Relaxed crystal structures

Mn2O3 (R-3), relaxed in r2SCAN+U:
{"group": "R-3", "cell": {"a": 13.428, "c": 8.144}, "sites": [["Mn", "3a", 0, 0, 0], ["Mn", "9e", 0.5, 0, 0], ["Mn", "18f", 0.8943, 0.074, 0.3555], ["Mn", "18f", 0.7749, 0.7625, 0.9762], ["O", "18f", 0.9368, 0.855, 0.1251], ["O", "18f", 0.1604, 0.55, 0.0676], ["O", "18f", 0.9338, 0.3227, 0.0519], ["O", "18f", 0.0287, 0.4912, 0.7684]]}
